Relaxed structures from a DFT study of PtSi (Pnma)

They can include metastable forms and reference structures, such as a clean host or a free molecule. Learned potentials proposed many of the starting structures, and made any amorphous part.

A crystal (PtSi), relaxed in rev-vdW-DF2:
{"group": "Pnma", "cell": {"a": 5.657, "b": 3.626, "c": 5.967}, "sites": [["Pt", "4c", 0.006, 0.75, 0.8065], ["Si", "4c", 0.1791, 0.25, 0.5838]]}

A crystal (PtSi), relaxed in r2SCAN+rVV10:
{"group": "Pnma", "cell": {"a": 5.599, "b": 3.599, "c": 5.937}, "sites": [["Pt", "4c", 0.0054, 0.75, 0.807], ["Si", "4c", 0.1773, 0.25, 0.5824]]}

A crystal (PtSi), relaxed in optB88-vdW:
{"group": "Pnma", "cell": {"a": 5.711, "b": 3.642, "c": 5.995}, "sites": [["Pt", "4c", 0.0099, 0.75, 0.8051], ["Si", "4c", 0.1803, 0.25, 0.5836]]}

A crystal (PtSi), relaxed in RPBE:
{"group": "Pnma", "cell": {"a": 5.691, "b": 3.645, "c": 6.023}, "sites": [["Pt", "4c", 0.0068, 0.25, 0.806], ["Si", "4c", 0.1783, 0.75, 0.5825]]}
